Relaxed point defects in Mg2InSbN4 (Pmn21)

Each is one defect in a periodic cell, named by the atoms that it adds and removes. Nearby atoms may have rearranged, and its site needn't be the most stable one. Unless it was free, the lattice is the bulk crystal's, which may come from another functional.

Cr in place of one Sb atom (CrIn8Mg16N32Sb7, charge +1), loosely relaxed in HSE06:
64
Lattice="6.8313 5.9434 -5.4865 6.8313 -5.9434 -5.4865 -6.8313 5.9434 -5.4865" pbc="T T T"
Mg 5.116 4.954 -13.716
N 3.397 3.873 -13.165
N 5.029 6.956 -13.073
N 6.831 4.023 -12.994
Mg 1.699 1 -10.982
Mg 5.165 0.981 -10.977
Mg 8.496 0.981 -10.977
Mg 11.962 1 -10.982
In 3.415 3.957 -10.979
Sb 6.831 3.988 -11.007
Mg 1.704 6.922 -10.978
Mg 5.125 6.975 -10.982
N -0.001 2.091 -10.377
N 6.831 2.09 -10.397
N -0.001 8.023 -10.418
N 3.431 1.905 -10.257
N 10.23 1.905 -10.256
N 1.605 4.94 -10.281
N 5.229 4.976 -10.347
N 3.417 7.866 -10.237
Mg 5.149 -1.015 -8.257
Mg 8.512 -1.015 -8.254
Sb 3.421 1.958 -8.269
Sb 10.241 1.958 -8.268
Sb 3.41 7.91 -8.25
Mg 1.714 -0.989 -8.229
In 0 1.984 -8.217
In 6.83 2.002 -8.227
Mg -1.714 4.948 -8.176
Mg 1.711 4.947 -8.175
Mg 5.125 4.959 -8.24
In 0 7.944 -8.247
N 3.433 -2.07 -7.678
N -3.419 3.86 -7.665
N 3.418 3.86 -7.666
N 1.802 1.013 -7.586
N 5.022 0.968 -7.616
N 8.639 0.968 -7.616
N -1.808 6.936 -7.578
N 1.806 6.936 -7.578
N 5.044 6.959 -7.615
N 6.83 -1.906 -7.47
N 6.83 4.026 -7.498
N 0 4.008 -7.264
In 3.415 -1.986 -5.493
Sb 6.831 -1.952 -5.487
Mg 1.706 1.032 -5.495
Mg 5.127 0.978 -5.492
In -3.406 3.925 -5.506
In 3.405 3.925 -5.507
Cr -0.002 3.984 -5.529
Sb 6.831 3.986 -5.512
N -0.001 2.322 -4.988
N 1.6 -0.968 -4.86
N -1.43 4.824 -4.944
N 1.427 4.821 -4.945
N -5.206 4.951 -4.853
N 5.205 4.95 -4.853
N 5.225 -1.004 -4.795
N 3.413 1.923 -4.75
Mg 1.705 -0.985 -2.754
In -0.001 2.044 -2.756
Sb 3.419 1.966 -2.763
N 1.786 1.015 -2.129

Cr in place of one Sb atom (CrIn8Mg16N32Sb7, atomic moments summing to 0.9 μB), relaxed in HSE06:
64
Lattice="6.8313 5.9434 -5.4865 6.8313 -5.9434 -5.4865 -6.8313 5.9434 -5.4865" pbc="T T T"
Mg 5.114 4.954 -13.724
N 3.397 3.875 -13.164
N 5.022 6.943 -13.078
N 6.83 4.02 -12.997
Mg 1.695 0.998 -10.974
Mg 5.162 0.959 -10.974
Mg 8.499 0.96 -10.974
Mg 11.966 0.998 -10.973
Sb -0.002 3.981 -10.969
In 3.414 3.956 -10.981
Sb 6.831 3.993 -11.007
Mg 1.708 6.92 -10.977
Mg 5.147 6.984 -10.982
N 0 2.085 -10.36
N 6.83 2.092 -10.409
N -0.001 8.016 -10.42
N 3.433 1.906 -10.257
N 10.228 1.907 -10.258
N 1.608 4.939 -10.287
N 5.226 4.973 -10.345
N 3.416 7.856 -10.238
Mg 5.154 -1.011 -8.276
Mg 8.508 -1.011 -8.274
Sb 3.418 1.956 -8.267
Sb 10.243 1.956 -8.268
Sb 3.418 7.907 -8.251
Mg 1.715 -0.99 -8.238
In -0.001 2.033 -8.173
In 6.832 1.996 -8.238
Mg -1.696 4.945 -8.171
Mg 1.694 4.945 -8.172
Mg 5.123 4.961 -8.236
In -0.002 7.935 -8.246
N 3.433 -2.069 -7.679
N -3.422 3.858 -7.675
N 3.421 3.859 -7.676
N 1.808 0.999 -7.593
N 5.026 0.973 -7.612
N 8.637 0.973 -7.611
N -1.812 6.942 -7.581
N 1.809 6.942 -7.581
N 5.046 6.958 -7.602
N 6.831 -1.907 -7.464
N 6.831 4.021 -7.504
N 0 4.034 -7.313
In 3.416 -1.988 -5.496
Mg 1.684 1.041 -5.497
Mg 5.122 0.978 -5.492
In -3.378 3.933 -5.504
In 3.377 3.932 -5.505
Cr 0 4.003 -5.522
Sb 6.829 3.979 -5.516
N 0 2.277 -4.979
N 1.605 -0.97 -4.859
N -1.48 4.847 -4.929
N 1.479 4.846 -4.929
N -5.208 4.939 -4.86
N 5.206 4.941 -4.859
N 5.221 -1.003 -4.801
N 3.413 1.913 -4.752
Mg 1.707 -0.983 -2.75
In 0 2.049 -2.801
Sb 3.412 1.966 -2.765
N 1.786 1.014 -2.115

Cr in place of one Sb atom (CrIn8Mg16N32Sb7, charge -1), loosely relaxed in HSE06:
64
Lattice="6.8313 5.9434 -5.4865 6.8313 -5.9434 -5.4865 -6.8313 5.9434 -5.4865" pbc="T T T"
Mg 5.112 4.955 -13.736
N 3.405 3.868 -13.165
N 5.018 6.935 -13.089
N 6.831 4.024 -13.003
Mg 5.153 0.945 -10.985
Mg 8.509 0.946 -10.987
Mg 1.691 0.996 -10.981
Mg 11.968 0.996 -10.979
In 3.412 3.954 -10.985
Sb 6.829 3.992 -11.013
Mg 1.706 6.925 -10.988
Mg 5.154 6.986 -10.984
N -0.001 2.082 -10.373
N 6.831 2.089 -10.425
N -0.002 8.018 -10.429
N 3.427 1.909 -10.265
N 10.232 1.911 -10.265
N 1.608 4.945 -10.31
N 5.225 4.965 -10.349
N 3.408 7.856 -10.254
Mg 1.716 -0.988 -8.251
Mg 5.148 -1.012 -8.296
Mg 8.513 -1.009 -8.296
Sb 3.418 1.96 -8.276
In 6.829 1.992 -8.255
Sb 10.247 1.956 -8.275
In -0.001 7.933 -8.253
Sb 3.423 7.905 -8.268
In -0.001 2.06 -8.17
Mg -1.684 4.936 -8.18
Mg 1.685 4.937 -8.181
Mg 5.12 4.96 -8.238
N 3.424 -2.076 -7.68
N -3.429 3.857 -7.687
N 3.428 3.857 -7.682
N 1.815 0.993 -7.606
N 5.025 0.979 -7.617
N 8.635 0.982 -7.616
N -1.811 6.947 -7.599
N 1.812 6.948 -7.601
N 5.041 6.954 -7.604
N 6.831 -1.91 -7.476
N 6.831 4.021 -7.513
N 0.001 4.049 -7.386
In 3.418 -1.988 -5.501
Sb 6.832 -1.966 -5.494
Mg 1.673 1.043 -5.501
Mg 5.123 0.981 -5.502
In -3.354 3.953 -5.505
Cr -0.001 4.006 -5.528
In 3.353 3.951 -5.501
Sb 6.828 3.983 -5.523
N -0.003 2.208 -4.996
N 1.603 -0.978 -4.865
N -5.213 4.936 -4.871
N -1.518 4.892 -4.906
N 1.519 4.893 -4.908
N 5.209 4.937 -4.868
N 5.223 -0.999 -4.824
N 3.42 1.909 -4.766
Mg 1.711 -0.983 -2.754
In -0.001 2.046 -2.846
Sb 3.411 1.962 -2.781
N 1.791 1.012 -2.12
